Relaxed point defects in Bi2TiO5 (Cmc21)

Each is one defect in a periodic cell, named by the atoms that it adds and removes. Nearby atoms may have rearranged, and its site needn't be the most stable one. Unless it was free, the lattice is the bulk crystal's, which may come from another functional.

One O vacancy (Bi16O39Ti8), relaxed in r2SCAN:
63
Lattice="7.9694 2.7982 5.562 7.9694 2.7982 -5.562 15.9389 16.7894 0" pbc="T T T"
O 9.436 3.643 -3.427
O 17.461 12.092 -3.369
Ti 7.967 4.565 -3.008
Ti 15.931 12.941 -2.981
Bi 18.661 15.664 -2.767
Bi 21.204 18.452 -2.773
Bi 10.647 7.285 -2.727
Bi 13.262 10.063 -2.732
O 12.027 5.772 -1.574
O 19.899 16.95 -1.571
O 11.875 8.588 -1.549
O 19.866 11.358 -1.538
O 19.998 14.155 -1.541
O 8.009 5.167 -1.264
O 15.912 7.957 -1.243
O 15.927 13.561 -1.244
O 23.888 16.343 -1.23
O 17.449 10.384 -0.618
O 22.433 13.153 -0.586
O 17.478 15.949 -0.601
O 22.391 18.797 -0.638
O 30.429 21.63 -0.615
O 9.476 7.609 -0.543
O 14.471 10.398 -0.527
O 25.357 18.788 -0.42
Ti 7.992 6.664 -0.195
Ti 15.971 9.475 -0.206
Ti 15.953 15.087 -0.213
Ti 23.851 17.87 -0.192
Bi 10.743 3.938 -0.061
Bi 2.707 1.11 0.045
Bi 5.24 3.986 -0.019
Bi 13.24 6.792 0.052
Bi 10.681 9.588 0.057
Bi 13.364 12.305 0.121
Bi 18.661 12.394 0.061
Bi 21.214 15.15 0.051
O 4.097 2.632 1.193
O 12.021 5.454 1.191
O 11.898 8.266 1.239
O 19.841 11.011 1.219
O 20.053 13.774 1.211
O 19.884 16.618 1.225
O 27.877 19.446 1.198
O 12.071 11.037 1.251
O 7.952 6.004 1.536
O 15.981 8.894 1.541
O 15.862 14.44 1.516
O 23.759 17.26 1.554
O 6.511 3.516 2.21
O 14.416 6.488 2.177
O 14.484 12.003 2.2
O 17.459 12.047 2.206
O 22.443 14.773 2.212
O 9.515 3.651 2.311
Ti 7.993 4.502 2.595
Ti 15.962 12.956 2.586
Bi 10.658 7.263 2.815
Bi 21.27 18.534 2.78
Bi 13.254 10.021 2.861
Bi 18.724 15.825 3.04
O 12.012 5.797 3.97
O 20.081 14.212 4.041
